Relaxed structures: Si0.3125Ge0.6875/Si0.75Ge0.25 on Si0.75Ge0.25(001)

Each layer is strained to the substrate's lattice, and an alloy is one quasirandom cell.

A superlattice of the two layers (Ge45Si51), relaxed in r2SCAN:
96
Lattice="7.7584 0 0 0 7.7584 0 0 0 33.3518" pbc="T T T"
Ge 3.875 3.873 0.643
Ge 3.838 0.006 0.663
Si 0.006 3.892 0.67
Si 0.036 7.745 0.701
Si 1.923 0.01 2.084
Ge 5.833 0.001 2.062
Ge 1.917 3.868 2.08
Ge 5.843 3.877 2.072
Ge 1.952 1.911 3.519
Ge 5.804 1.934 3.525
Ge 1.935 5.847 3.477
Ge 5.821 5.823 3.508
Si 3.877 1.935 4.923
Ge 3.868 5.821 4.928
Ge 0.01 5.85 4.942
Ge 0 1.909 4.966
Ge 3.874 0.029 6.345
Ge 3.87 3.848 6.341
Ge 0.007 3.89 6.361
Si 0.005 7.748 6.366
Ge 1.912 0.003 7.788
Ge 1.939 3.875 7.813
Ge 5.818 3.903 7.789
Ge 5.846 7.734 7.764
Si 1.903 1.934 9.193
Ge 5.859 1.93 9.198
Si 1.956 5.824 9.186
Si 5.802 5.828 9.19
Si 3.877 5.83 10.531
Si 0.031 1.935 10.606
Ge 3.85 1.93 10.555
Ge 0.003 5.822 10.582
Ge 3.876 3.913 11.943
Si 0.026 0.023 11.975
Si 0.006 3.855 11.956
Ge 3.852 7.725 11.974
Ge 5.845 0.006 13.368
Ge 1.916 3.883 13.369
Ge 5.845 3.873 13.363
Si 1.915 7.755 13.36
Ge 1.961 1.905 14.781
Ge 5.795 1.94 14.827
Ge 5.838 5.818 14.801
Ge 1.918 5.853 14.778
Ge 0.015 1.93 16.236
Si 3.861 1.932 16.22
Ge 3.87 5.827 16.21
Ge 0.007 5.83 16.263
Si 3.875 0.022 17.595
Si 0.037 3.872 17.615
Si 3.841 3.859 17.566
Si 0.003 0.01 17.655
Ge 5.806 3.854 18.934
Si 1.958 0.001 18.974
Si 5.799 0.023 18.959
Si 1.953 3.878 18.974
Si 1.974 1.938 20.316
Si 5.783 1.922 20.329
Si 1.953 5.821 20.33
Ge 5.806 5.836 20.354
Ge 0 1.932 21.667
Si 3.877 1.957 21.699
Si 0.031 5.826 21.692
Si 3.848 5.801 21.726
Ge 3.877 0.006 23.096
Ge 0.026 3.898 23.085
Si 3.855 3.872 23.069
Ge 0.002 7.739 23.114
Si 1.945 0.024 24.486
Si 1.969 3.855 24.464
Ge 5.789 3.884 24.483
Si 5.814 7.755 24.505
Si 1.946 1.94 25.833
Ge 1.949 5.818 25.84
Si 5.815 1.92 25.86
Si 5.811 5.84 25.868
Si 0.011 1.939 27.186
Si 3.871 1.933 27.202
Si 3.898 5.826 27.229
Si 7.742 5.821 27.214
Si 0.021 3.872 28.535
Si 3.859 3.877 28.544
Si 0.006 0.009 28.552
Si 3.875 0.004 28.57
Si 5.825 0.025 29.896
Si 1.936 3.884 29.906
Ge 5.823 3.853 29.909
Si 1.935 7.755 29.916
Si 1.954 1.941 31.246
Si 5.805 1.908 31.285
Si 1.928 5.817 31.273
Ge 5.832 5.853 31.306
Si 3.868 1.932 32.606
Si 3.846 5.825 32.629
Ge 0.011 1.931 32.652
Si 0.036 5.827 32.687
